Relaxed point defects in Zr7Ni8Sb4Sn4 (I-4m2)

Each is one defect in a periodic cell, named by the atoms that it adds and removes. Nearby atoms may have rearranged, and its site needn't be the most stable one. Unless it was free, the lattice is the bulk crystal's, which may come from another functional.

One Zr vacancy (Ni32Sb16Sn16Zr27, charge -2, atomic moments summing to 1.6 μB), relaxed in r2SCAN+rVV10:
91
Lattice="-8.5649 -8.5649 0 8.5649 -8.5649 0 0 0 12.1379" pbc="T T T"
Sb -2.044 -15.021 0.003
Sb 2.016 -14.984 0.011
Zr 4.27 -12.847 0.016
Sb -2.044 -10.673 0.004
Sb 2.016 -10.711 0.011
Zr -4.289 -8.554 0.007
Zr 4.276 -8.576 0.006
Ni -2.164 -12.847 1.467
Ni 2.219 -12.847 1.538
Ni -6.359 -8.558 1.536
Ni -2.205 -8.566 1.534
Ni 2.205 -8.572 1.535
Ni 6.359 -8.564 1.534
Ni -2.136 -4.282 1.478
Ni 2.15 -4.282 1.477
Sn 0.001 -12.847 2.943
Sn -8.561 -8.56 2.928
Sn 0.004 -8.569 2.928
Zr -2.128 -14.987 3.022
Zr 2.152 -14.976 3.023
Zr -6.413 -10.692 3.023
Zr -2.128 -10.708 3.022
Zr 2.152 -10.719 3.023
Zr 6.421 -10.696 3.03
Sn -4.281 -8.564 3.029
Sn 4.284 -8.566 3.029
Zr -2.144 -6.434 3.03
Zr 2.152 -6.437 3.023
Sn 0.004 -4.282 3.033
Sn -4.28 -12.847 3.13
Sn -4.263 -4.283 3.155
Ni -4.282 -10.643 4.521
Ni 4.293 -10.635 4.534
Ni -4.272 -6.495 4.534
Ni 4.283 -6.486 4.521
Ni 0.003 -14.996 4.592
Ni 0.003 -10.699 4.592
Ni 0.005 -6.432 4.59
Ni 0.005 -2.133 4.59
Zr 0.002 -17.123 6.064
Sb -2.218 -14.907 6.067
Zr 0.004 -12.847 6.083
Sb -2.218 -10.788 6.067
Sb 2.219 -10.785 6.071
Zr -4.281 -8.569 6.058
Zr 0.002 -8.571 6.064
Zr 4.284 -8.561 6.058
Sb -6.346 -6.345 6.071
Sb -2.218 -6.347 6.068
Sb 2.219 -6.344 6.064
Zr 0.001 -4.282 6.076
Sb -2.218 -2.218 6.068
Sb 2.219 -2.221 6.064
Ni -6.435 -8.567 7.544
Ni -2.133 -8.565 7.545
Ni 2.13 -8.563 7.544
Ni 6.431 -8.565 7.545
Ni -2.071 -12.847 7.614
Ni 2.068 -12.847 7.619
Ni -2.07 -4.282 7.608
Ni 2.07 -4.282 7.606
Sn -4.28 -4.282 9.003
Sn 4.274 -4.282 8.994
Zr -2.141 -14.97 9.118
Zr 2.13 -14.969 9.13
Zr -2.141 -10.724 9.118
Zr 2.129 -10.726 9.13
Sn -4.288 -8.561 9.104
Sn 4.277 -8.569 9.104
Zr -2.141 -6.418 9.103
Zr 2.137 -6.418 9.102
Sn -0.002 -4.283 9.102
Zr -2.141 -2.147 9.103
Zr 2.138 -2.148 9.102
Sn -0.002 -12.847 9.187
Sn -0.005 -8.564 9.192
Sn 8.559 -8.566 9.192
Ni -0.012 -14.962 10.579
Ni -0.012 -10.733 10.579
Ni 0 -6.365 10.591
Ni 0 -2.2 10.591
Ni -4.303 -10.709 10.655
Ni 4.299 -10.716 10.66
Ni -4.266 -6.414 10.66
Ni 4.262 -6.42 10.655
Zr -4.274 -12.847 12.123
Sb -6.506 -10.621 12.133
Sb -2.063 -6.501 12.136
Sb 2.059 -6.509 12.133
Zr 0.006 -4.282 12.124
Sb -2.063 -2.064 12.136

One Zr vacancy (Ni32Sb16Sn16Zr27, charge +1, atomic moments summing to 2.4 μB), relaxed in r2SCAN+rVV10:
91
Lattice="-8.5649 -8.5649 0 8.5649 -8.5649 0 0 0 12.1379" pbc="T T T"
Sb -2.056 -15.007 0.006
Sb 2.056 -15.013 0.005
Zr -4.274 -12.847 0.001
Sb -2.056 -10.688 0.006
Sb 2.056 -10.682 0.005
Zr -4.281 -8.566 0.001
Zr 4.283 -8.564 0.001
Ni -2.133 -12.847 1.474
Ni 2.117 -12.847 1.457
Ni -6.368 -8.558 1.526
Ni -2.196 -8.572 1.524
Ni 2.197 -8.572 1.526
Ni 6.369 -8.558 1.524
Ni -2.156 -4.282 1.476
Ni 2.148 -4.282 1.481
Sn -0.001 -8.565 2.931
Sn -0.001 0 2.931
Zr -2.132 -14.991 3.03
Zr 2.131 -14.991 3.027
Sn -0.005 -12.847 2.989
Zr -6.414 -10.693 3.027
Zr -2.132 -10.703 3.03
Zr 2.131 -10.703 3.026
Zr 6.415 -10.693 3.027
Sn -4.284 -8.564 3.027
Sn 4.28 -8.566 3.027
Zr -2.15 -6.437 3.027
Zr 2.15 -6.437 3.027
Sn -0.004 -4.282 3.034
Sn 4.273 -12.847 3.137
Sn 4.284 -4.282 3.145
Ni -4.278 -10.64 4.523
Ni 4.277 -10.645 4.524
Ni -4.287 -6.485 4.524
Ni 4.286 -6.489 4.523
Ni 0.001 -14.996 4.595
Ni 0.001 -10.699 4.595
Ni 0 -6.432 4.588
Ni 0 -2.133 4.588
Zr 0.001 -17.126 6.057
Sb -2.219 -14.903 6.073
Sb 2.213 -14.91 6.073
Zr 0.002 -12.847 6.082
Sb -2.219 -10.792 6.074
Sb 2.213 -10.785 6.073
Zr -4.279 -8.566 6.055
Zr 0 -8.569 6.057
Zr 4.285 -8.564 6.054
Sb -2.22 -6.344 6.064
Sb 2.219 -6.344 6.065
Zr 0.003 -4.282 6.08
Sb -2.22 -2.22 6.064
Sb 2.219 -2.221 6.065
Ni -2.058 -12.847 7.639
Ni 2.079 -12.847 7.622
Ni -6.435 -8.557 7.552
Ni -2.127 -8.572 7.552
Ni 2.13 -8.573 7.552
Ni 6.438 -8.558 7.552
Ni -2.07 -4.282 7.61
Ni 2.07 -4.282 7.612
Sn -4.269 -4.282 8.992
Sn 4.273 -4.282 8.993
Zr -2.159 -10.721 9.123
Zr 2.172 -10.717 9.127
Sn -4.281 -8.568 9.099
Sn 4.284 -8.562 9.099
Zr -6.393 -6.413 9.127
Zr -2.139 -6.424 9.101
Zr 2.145 -6.419 9.104
Zr 6.405 -6.409 9.123
Sn 0 -4.282 9.108
Zr -2.139 -2.141 9.101
Zr 2.145 -2.146 9.104
Sn 0.001 -17.123 9.167
Sn 0.009 -12.847 9.171
Sn 0.001 -8.572 9.167
Ni -0.002 -14.958 10.626
Ni -0.002 -10.737 10.625
Ni 0.002 -6.397 10.597
Ni 0.002 -2.168 10.597
Ni -4.299 -10.715 10.656
Ni 4.304 -10.714 10.652
Ni -4.261 -6.416 10.652
Ni 4.266 -6.415 10.656
Zr 4.277 -12.847 12.131
Sb -2.064 -6.499 12.136
Sb 2.063 -6.5 12.136
Zr 0.002 -4.282 12.129
Sb -2.064 -2.065 12.135
Sb 2.063 -2.065 12.136

One Sn vacancy (Ni32Sb16Sn15Zr28, charge -2), relaxed in r2SCAN+rVV10:
91
Lattice="-8.5649 -8.5649 0 8.5649 -8.5649 0 0 0 12.1379" pbc="T T T"
Zr 4.276 -12.851 0.002
Sb 2.077 -10.648 0.002
Zr -4.28 -8.576 0.002
Zr 4.287 -8.558 0.004
Sb -6.489 -6.501 0.009
Sb -2.061 -2.065 0.001
Ni 2.143 -12.85 1.466
Ni -2.138 -12.849 1.456
Ni -6.357 -8.574 1.543
Ni -2.203 -8.569 1.534
Ni 2.204 -8.569 1.535
Ni 6.356 -8.572 1.545
Ni -2.154 -4.287 1.477
Ni 2.15 -4.288 1.472
Sn -0.003 -8.568 2.929
Sn -0.003 -0.003 2.933
Sn -0.004 -12.85 3.021
Zr -6.417 -10.703 3.03
Zr -2.147 -10.709 3.026
Zr 2.136 -10.71 3.026
Zr 6.409 -10.699 3.035
Sn -4.285 -8.564 3.032
Sn 4.277 -8.572 3.032
Zr -6.427 -6.428 3.028
Zr -2.157 -6.438 3.033
Zr 2.148 -6.434 3.028
Zr 6.419 -6.427 3.028
Sn -0.005 -4.285 3.03
Sn 4.275 -12.85 3.13
Sn 4.285 -4.285 3.121
Ni 4.267 -10.653 4.538
Ni -4.291 -10.642 4.515
Ni -4.295 -6.48 4.538
Ni 4.275 -6.492 4.514
Ni -0.003 -14.99 4.596
Ni -0.003 -10.705 4.592
Ni -0.009 -6.431 4.588
Ni -0.008 -2.138 4.591
Sb 2.187 -14.927 6.072
Sb -2.222 -10.78 6.053
Sb 2.183 -10.763 6.065
Sb 6.341 -10.782 6.069
Zr -4.282 -8.573 6.06
Zr -0.007 -8.569 6.064
Zr 4.29 -8.558 6.059
Zr 8.56 -8.56 6.072
Sb -2.225 -6.35 6.067
Sb 2.216 -6.343 6.064
Sb 6.343 -6.349 6.059
Zr -0.007 -4.284 6.082
Sb 2.215 -2.221 6.067
Zr -0.014 -12.847 6.214
Ni -6.431 -8.567 7.544
Ni -2.13 -8.572 7.541
Ni 2.139 -8.557 7.541
Ni 6.44 -8.561 7.541
Ni -2.116 -12.844 7.571
Ni 2.193 -12.836 7.55
Ni -2.099 -4.285 7.613
Ni 2.065 -4.284 7.609
Sn 4.275 -12.85 9.045
Sn 4.284 -4.285 8.995
Zr -2.012 -14.866 9.095
Zr 2.077 -14.942 9.121
Zr -2.034 -10.819 9.082
Zr 2.128 -10.71 9.107
Sn -4.272 -8.584 9.098
Sn 4.314 -8.53 9.098
Zr -2.14 -6.432 9.099
Zr 2.144 -6.412 9.104
Sn -0.009 -4.286 9.101
Zr 2.141 -2.154 9.104
Zr -2.134 -2.137 9.099
Sn 0 -8.561 9.167
Sn 0.001 -0.012 9.183
Ni 0.024 -15.002 10.625
Ni 0.034 -10.687 10.615
Ni -0.001 -6.368 10.589
Ni -0.001 -2.214 10.591
Ni -4.269 -10.723 10.651
Ni 4.289 -10.708 10.656
Ni -4.281 -6.421 10.655
Ni 4.295 -6.407 10.654
Zr 0.011 -12.856 11.947
Sb -2.06 -15.065 12.135
Zr -4.267 -12.85 12.122
Sb -2.057 -10.643 12.124
Sb -2.064 -6.505 12.135
Sb 2.069 -6.502 12.131
Zr 0.003 -4.287 12.125
Sb 2.068 -2.07 12.133

One Sn vacancy (Ni32Sb16Sn15Zr28, charge +3, atomic moments summing to 0.8 μB), relaxed in r2SCAN+rVV10:
91
Lattice="-8.5649 -8.5649 0 8.5649 -8.5649 0 0 0 12.1379" pbc="T T T"
Sb 2.103 -10.667 0.002
Zr 4.287 -8.567 -0.001
Sb -6.462 -6.465 0.002
Zr -4.268 -4.284 0.004
Zr 4.277 -4.284 0.008
Ni -2.123 -12.848 1.459
Ni 2.129 -12.849 1.46
Ni -2.195 -8.581 1.521
Ni 2.201 -8.582 1.521
Ni 6.369 -8.551 1.522
Ni -6.363 -8.55 1.52
Ni -2.143 -4.283 1.473
Ni 2.148 -4.284 1.475
Sn -8.561 -8.565 2.928
Sn 0.004 -8.568 2.928
Sn 0.002 -12.849 3.023
Zr -6.411 -10.698 3.032
Zr -2.14 -10.704 3.028
Zr 2.148 -10.705 3.032
Zr 6.416 -10.694 3.032
Sn -4.28 -8.567 3.03
Sn 4.285 -8.565 3.031
Zr -6.416 -6.427 3.032
Zr -2.149 -6.438 3.031
Zr 2.154 -6.434 3.032
Zr 6.425 -6.427 3.028
Sn 0 -4.284 3.03
Sn -4.278 -12.849 3.127
Sn -4.281 -4.284 3.128
Ni -4.263 -10.652 4.54
Ni 4.269 -10.65 4.538
Ni -4.295 -6.482 4.538
Ni 4.302 -6.48 4.54
Ni 0.003 -14.975 4.596
Ni 0.002 -10.723 4.596
Ni 0.003 -6.43 4.587
Ni 0.003 -2.138 4.588
Sb 2.182 -14.945 6.062
Zr -0.005 -12.849 6.136
Sb -6.343 -10.784 6.065
Sb 2.182 -10.754 6.062
Sb -2.178 -10.742 6.056
Zr -4.281 -8.564 6.063
Zr 0.006 -8.557 6.055
Zr 4.284 -8.569 6.063
Sb 6.387 -6.39 6.056
Sb -2.217 -6.348 6.065
Sb 2.222 -6.349 6.065
Zr 0.006 -4.284 6.085
Sb -2.218 -2.22 6.065
Zr 0.006 -0.011 6.056
Ni -2.306 -12.848 7.445
Ni 2.254 -12.849 7.484
Ni -2.134 -8.584 7.558
Ni 2.138 -8.584 7.557
Ni -6.427 -8.55 7.557
Ni 6.431 -8.548 7.558
Ni -2.1 -4.284 7.613
Ni 2.109 -4.284 7.614
Zr 2.105 -14.955 9.102
Zr -2.101 -14.949 9.097
Zr -2.101 -10.748 9.097
Zr 2.106 -10.744 9.102
Sn -4.281 -8.566 9.099
Sn 0 -8.57 9.14
Sn 4.284 -8.567 9.099
Sn 8.565 -8.563 9.14
Zr -2.138 -6.423 9.1
Zr 2.142 -6.425 9.099
Sn -4.285 -4.284 9.05
Sn 0.003 -4.284 9.1
Sn 4.285 -4.284 9.061
Zr -2.138 -2.145 9.101
Zr 2.142 -2.143 9.1
Ni -4.262 -10.713 10.639
Ni 4.268 -10.714 10.641
Ni -4.297 -6.418 10.641
Ni 0.003 -6.389 10.587
Ni 4.303 -6.419 10.639
Ni 0.003 -2.179 10.587
Ni 0 -15.127 10.73
Ni 0 -10.57 10.73
Zr 0.004 -12.848 12.045
Sb -2.099 -10.668 12.136
Sb -6.498 -10.629 12.134
Zr -4.278 -8.565 12.136
Sb -2.062 -6.501 12.134
Sb 2.067 -6.504 12.134
Sb 6.465 -6.464 12.137
Zr 0.006 -4.284 12.113
Sb -2.062 -2.065 12.135

One Sn vacancy (Ni32Sb16Sn15Zr28, charge -3, atomic moments summing to 0.7 μB), relaxed in r2SCAN+rVV10:
91
Lattice="-8.5649 -8.5649 0 8.5649 -8.5649 0 0 0 12.1379" pbc="T T T"
Sb 2.074 -10.634 0.003
Zr -4.28 -8.57 0.001
Zr 4.285 -8.562 0.001
Sb -6.491 -6.498 0.003
Ni -2.146 -12.849 1.464
Ni 2.149 -12.848 1.468
Ni -6.355 -8.573 1.543
Ni -2.207 -8.562 1.541
Ni 2.209 -8.559 1.543
Ni 6.357 -8.571 1.541
Ni -2.153 -4.284 1.475
Ni 2.152 -4.284 1.474
Sn -0.002 -8.565 2.93
Sn -0.002 -0.002 2.93
Sn -0.003 -12.849 3.02
Zr -6.415 -10.7 3.031
Zr -2.145 -10.705 3.029
Zr 2.141 -10.706 3.026
Zr 6.412 -10.698 3.032
Sn -4.284 -8.564 3.032
Sn 4.281 -8.568 3.032
Zr -6.424 -6.426 3.026
Zr -2.152 -6.434 3.032
Zr 2.15 -6.432 3.031
Zr 6.419 -6.427 3.029
Sn -0.003 -4.284 3.03
Sn 4.277 -12.849 3.13
Sn 4.285 -4.284 3.126
Ni -4.289 -10.641 4.518
Ni 4.278 -10.648 4.529
Ni -4.287 -6.484 4.529
Ni 4.276 -6.491 4.518
Ni 0 -14.995 4.59
Ni 0 -10.702 4.59
Ni -0.004 -6.431 4.589
Ni -0.004 -2.136 4.589
Zr -0.003 -17.123 6.071
Sb -2.219 -10.778 6.059
Sb 2.201 -10.767 6.063
Sb 6.344 -10.783 6.068
Zr -4.279 -8.57 6.061
Zr -0.002 -8.574 6.071
Zr 4.286 -8.562 6.061
Sb -6.365 -6.365 6.062
Sb 6.347 -6.355 6.059
Sb -2.221 -6.35 6.068
Sb 2.217 -6.347 6.067
Zr -0.002 -4.284 6.08
Sb 2.217 -2.22 6.067
Zr -0.004 -12.849 6.202
Ni 2.168 -12.848 7.55
Ni -6.431 -8.568 7.542
Ni -2.128 -8.569 7.542
Ni 2.134 -8.564 7.541
Ni 6.437 -8.564 7.542
Ni -2.114 -12.849 7.566
Ni -2.084 -4.284 7.609
Ni 2.07 -4.284 7.608
Sn -4.279 -12.849 8.997
Sn -4.284 -4.284 9.026
Zr -2.012 -14.866 9.094
Zr 2.058 -14.915 9.108
Zr -2.012 -10.831 9.094
Zr 2.059 -10.781 9.108
Sn -4.271 -8.582 9.097
Sn 4.295 -8.551 9.097
Zr -2.138 -6.427 9.099
Zr 2.143 -6.417 9.102
Sn -0.003 -4.284 9.1
Zr 2.142 -2.151 9.102
Zr -2.138 -2.141 9.1
Sn 0.001 -8.558 9.184
Sn 0.001 -0.01 9.184
Ni 0.017 -14.993 10.626
Ni 0.017 -10.705 10.626
Ni 0 -6.356 10.593
Ni 0 -2.212 10.593
Ni -4.274 -10.722 10.653
Ni 4.284 -10.714 10.654
Ni -4.281 -6.418 10.654
Ni 4.291 -6.411 10.653
Zr 0.006 -12.849 11.964
Sb -2.065 -15.062 12.133
Zr -4.266 -12.849 12.123
Zr 4.273 -12.849 12.132
Sb -2.065 -10.635 12.133
Sb -2.065 -6.501 12.135
Sb 2.068 -6.5 12.132
Zr 0.002 -4.284 12.126
Sb -2.065 -2.065 12.135
Sb 2.068 -2.068 12.132

One interstitial Ni atom (Ni33Sb16Sn16Zr28, charge +2, atomic moments summing to 1.8 μB), loosely relaxed in r2SCAN+rVV10:
93
Lattice="-8.5649 -8.5649 0 8.5649 -8.5649 0 0 0 12.1379" pbc="T T T"
Zr -4.309 -12.819 0.012
Zr -0.007 -12.842 0.036
Zr 4.298 -12.817 0.012
Sb -2.066 -10.618 0.009
Sb 2.047 -10.616 0.008
Zr -4.283 -8.582 0.017
Zr 4.27 -8.583 0.016
Sb -2.071 -6.504 0.006
Sb 2.054 -6.506 0.006
Ni 0.001 -16.136 0.724
Ni -2.167 -12.82 1.493
Ni 2.15 -12.818 1.495
Ni -6.447 -8.552 1.511
Ni 6.429 -8.552 1.51
Ni -2.158 -4.279 1.483
Ni 2.14 -4.281 1.485
Ni -2.231 -8.558 1.552
Ni 2.216 -8.559 1.553
Sn -0.009 -8.557 2.931
Zr -2.124 -14.964 3.04
Zr 2.111 -14.965 3.042
Zr -2.165 -10.679 3.047
Zr 2.15 -10.678 3.047
Zr 6.391 -10.725 3.035
Sn -4.322 -8.552 3.033
Sn 4.306 -8.55 3.033
Zr -2.159 -6.429 3.043
Zr 2.144 -6.43 3.044
Sn -0.01 -4.286 3.038
Zr 2.159 -2.161 3.035
Sn -0.008 -12.812 3.06
Sn -0.01 -0.022 3.075
Sn 4.268 -12.847 3.153
Sn 4.281 -4.282 3.153
Ni -4.298 -10.632 4.528
Ni 4.282 -10.63 4.527
Ni -4.304 -6.489 4.523
Ni 4.288 -6.487 4.525
Ni -0.006 -14.98 4.618
Ni -0.008 -10.685 4.603
Ni -0.008 -6.428 4.595
Ni -0.008 -2.138 4.597
Zr -0.006 -17.118 6.115
Sb 2.216 -14.899 6.075
Zr -0.007 -12.836 6.103
Sb -2.233 -10.782 6.079
Sb 2.214 -10.78 6.078
Sb 6.333 -10.785 6.075
Zr -4.291 -8.561 6.067
Zr -0.007 -8.559 6.077
Zr 4.278 -8.559 6.067
Sb -2.236 -6.341 6.072
Sb 2.216 -6.343 6.071
Sb 6.332 -6.333 6.073
Zr -0.007 -4.282 6.083
Sb 2.212 -2.218 6.074
Ni -2.078 -12.847 7.628
Ni 2.062 -12.847 7.628
Ni -6.444 -8.561 7.559
Ni -2.144 -8.563 7.555
Ni 2.125 -8.564 7.552
Ni 6.425 -8.561 7.561
Ni -2.083 -4.283 7.615
Ni 2.067 -4.281 7.614
Sn 4.272 -12.847 9.001
Sn 4.274 -4.282 9.002
Zr 2.127 -14.985 9.088
Sn -0.01 -12.86 9.137
Zr -2.141 -10.711 9.113
Zr 2.123 -10.712 9.113
Sn -4.292 -8.567 9.108
Sn 4.27 -8.566 9.107
Zr -2.14 -6.419 9.108
Zr 2.124 -6.416 9.107
Zr 6.42 -6.421 9.086
Sn -0.009 -4.285 9.108
Zr -2.146 -2.153 9.104
Zr 2.128 -2.155 9.104
Sn -0.009 -8.568 9.214
Sn -0.01 -0.011 9.216
Ni -0.009 -10.781 10.61
Ni -0.008 -6.362 10.603
Ni -0.009 -2.202 10.604
Ni -0.006 -14.978 10.662
Ni -4.294 -10.711 10.668
Ni 4.277 -10.709 10.666
Ni -4.278 -6.419 10.659
Ni 4.264 -6.419 10.658
Sb -6.415 -6.416 12.127
Sb 6.398 -6.421 12.127
Zr -0.008 -4.292 12.132
Sb -2.066 -2.069 12.132
Sb 2.047 -2.069 12.133

One interstitial Ni atom (Ni33Sb16Sn16Zr28, charge +1, atomic moments summing to 0.9 μB), loosely relaxed in r2SCAN+rVV10:
93
Lattice="-8.5649 -8.5649 0 8.5649 -8.5649 0 0 0 12.1379" pbc="T T T"
Zr -0.008 -12.846 0.029
Zr 4.299 -12.817 0.011
Sb -2.067 -10.62 0.006
Sb 2.049 -10.615 0.008
Sb 6.504 -10.622 0.004
Zr -4.288 -8.577 0.022
Zr 4.27 -8.571 0.014
Sb -2.069 -6.504 0.005
Sb 2.052 -6.505 0.006
Zr 4.262 -4.264 0.008
Ni 0.034 -16.103 0.765
Ni -2.168 -12.827 1.487
Ni 2.154 -12.815 1.493
Ni -6.413 -8.566 1.522
Ni 6.394 -8.55 1.532
Ni -2.158 -4.278 1.485
Ni 2.141 -4.283 1.485
Ni -2.228 -8.559 1.55
Ni 2.21 -8.558 1.553
Sn -0.011 -8.559 2.932
Zr -2.128 -14.974 3.04
Zr 2.1 -14.982 3.023
Zr -6.408 -10.716 3.034
Zr -2.164 -10.685 3.043
Zr 2.148 -10.682 3.045
Zr 6.389 -10.724 3.042
Sn -4.315 -8.551 3.035
Sn 4.296 -8.552 3.036
Zr -2.16 -6.429 3.041
Zr 2.143 -6.43 3.043
Sn -0.007 -4.285 3.04
Sn -0.008 -12.821 3.056
Sn 8.528 -8.597 3.073
Sn 4.279 -4.284 3.149
Sn 4.264 -12.85 3.15
Ni -4.296 -10.633 4.527
Ni 4.278 -10.635 4.532
Ni -4.305 -6.49 4.522
Ni 4.283 -6.488 4.528
Ni -0.008 -14.983 4.624
Ni -0.011 -10.688 4.601
Ni -0.01 -6.43 4.595
Ni -0.005 -2.148 4.605
Sb 2.214 -14.9 6.067
Zr -0.007 -12.839 6.101
Sb -2.234 -10.784 6.076
Sb 2.21 -10.778 6.077
Sb 6.334 -10.786 6.078
Zr -4.292 -8.562 6.066
Zr -0.008 -8.56 6.076
Zr 4.277 -8.561 6.066
Zr 8.56 -8.558 6.112
Sb -2.238 -6.34 6.07
Sb 2.215 -6.344 6.071
Sb 6.332 -6.335 6.077
Zr -0.007 -4.286 6.086
Sb 2.214 -2.221 6.073
Ni -2.079 -12.845 7.627
Ni 2.064 -12.844 7.623
Ni -6.442 -8.561 7.556
Ni -2.144 -8.563 7.552
Ni 2.123 -8.563 7.55
Ni 6.425 -8.563 7.56
Ni -2.082 -4.282 7.617
Ni 2.067 -4.282 7.615
Sn 4.275 -12.844 9.003
Sn 4.273 -4.282 9.002
Zr -2.144 -14.982 9.099
Zr 2.128 -14.981 9.082
Sn -0.01 -12.852 9.13
Zr -2.142 -10.71 9.111
Zr 2.124 -10.711 9.113
Sn -4.292 -8.566 9.109
Sn 4.27 -8.565 9.105
Zr -2.139 -6.418 9.106
Zr 2.123 -6.416 9.107
Sn -0.009 -4.284 9.109
Zr 2.128 -2.152 9.103
Zr -2.143 -2.149 9.108
Sn -0.009 -8.566 9.212
Sn 8.559 -8.566 9.226
Ni -0.012 -14.945 10.637
Ni -0.008 -10.775 10.607
Ni -0.008 -6.36 10.601
Ni -0.009 -2.206 10.602
Ni -4.293 -10.71 10.666
Ni 4.279 -10.708 10.667
Ni -4.27 -6.418 10.655
Ni 4.265 -6.418 10.659
Sb 2.142 -14.973 12.104
Sb 6.425 -6.445 12.135
Zr -0.009 -4.29 12.135
Sb 2.048 -2.072 12.134

One interstitial Sb atom (Ni32Sb17Sn16Zr28, charge +1), loosely relaxed in r2SCAN+rVV10:
93
Lattice="-8.5649 -8.5649 0 8.5649 -8.5649 0 0 0 12.1379" pbc="T T T"
Zr -4.28 -12.846 0.004
Sb -2.058 -10.665 0.004
Sb 1.985 -10.557 0
Zr -4.281 -8.589 0.042
Sb 2.051 -2.092 0.007
Sb -4.241 -5.929 1.382
Ni -2.129 -12.865 1.475
Ni 2.168 -12.905 1.494
Ni 6.354 -8.567 1.525
Ni 2.214 -8.548 1.53
Ni -2.167 -4.34 1.496
Ni 2.129 -4.299 1.476
Ni -2.177 -8.651 1.578
Ni -6.384 -8.639 1.579
Sn 0.035 -8.612 2.934
Sn -0.029 -0.045 2.936
Sn 0.023 -12.874 3.033
Zr 2.158 -10.702 3.015
Zr 6.407 -10.7 3.015
Sn 4.282 -8.553 3.011
Zr 2.145 -6.431 3.024
Zr 6.422 -6.438 3.019
Sn -0.031 -4.311 3.03
Zr -2.128 -10.752 3.055
Sn -4.283 -8.677 3.103
Zr -6.455 -6.519 3.103
Zr -2.094 -6.536 3.127
Sn 4.283 -4.302 3.123
Zr 2.132 -2.187 3.053
Sn 4.276 -12.822 3.664
Ni 4.287 -6.484 4.507
Ni -0.011 -15.013 4.594
Ni -4.283 -10.71 4.568
Ni 0.024 -10.717 4.586
Ni 4.283 -10.562 4.571
Ni -4.285 -6.579 4.63
Ni 0.022 -6.448 4.601
Ni -0.02 -2.156 4.582
Sb -2.219 -14.895 6.05
Zr 0 -12.853 6.07
Sb -2.202 -10.792 6.079
Sb 2.215 -10.76 6.067
Sb 6.355 -10.763 6.067
Zr -4.281 -8.617 6.116
Zr 0.007 -8.57 6.072
Zr 4.287 -8.52 6.054
Sb -6.358 -6.376 6.114
Sb -2.216 -6.372 6.124
Sb 2.229 -6.324 6.051
Zr 0.004 -4.293 6.071
Sb 2.204 -2.231 6.079
Zr 0.002 -0.009 6.068
Ni 2.13 -8.542 7.522
Ni 6.443 -8.545 7.523
Ni -2.073 -12.837 7.604
Ni 2.059 -12.841 7.579
Ni -6.438 -8.571 7.572
Ni -2.125 -8.573 7.574
Ni -2.055 -4.271 7.586
Ni 2.074 -4.271 7.607
Sn -4.281 -4.286 8.819
Sn -4.282 -12.819 8.993
Sn 4.286 -8.491 9.045
Zr -2.155 -14.956 9.07
Zr 2.144 -14.963 9.116
Sn 0.001 -12.83 9.091
Zr -2.132 -10.706 9.109
Zr 2.139 -10.682 9.082
Zr 6.431 -10.69 9.081
Sn -4.284 -8.567 9.131
Zr -2.142 -6.402 9.12
Zr 2.162 -6.393 9.071
Sn 0.001 -4.275 9.093
Zr 2.128 -2.144 9.114
Sn 0.013 -8.555 9.192
Sn 8.553 -8.555 9.196
Ni -0.072 -14.916 10.549
Ni 4.283 -10.545 10.506
Ni 0.084 -6.36 10.547
Ni -0.009 -10.763 10.586
Ni 4.287 -6.383 10.647
Ni -0.004 -2.203 10.59
Ni -4.284 -10.711 10.67
Ni -4.294 -6.429 10.673
Zr 4.235 -12.555 11.802
Sb 1.807 -15.267 12.089
Zr 0.03 -12.846 12.127
Zr 4.283 -8.547 12.112
Sb -1.782 -6.723 12.094
Sb 2.085 -6.489 12.119
Sb 6.486 -6.492 12.118
Zr -0.019 -4.286 12.121
Sb -2.034 -2.039 12.13
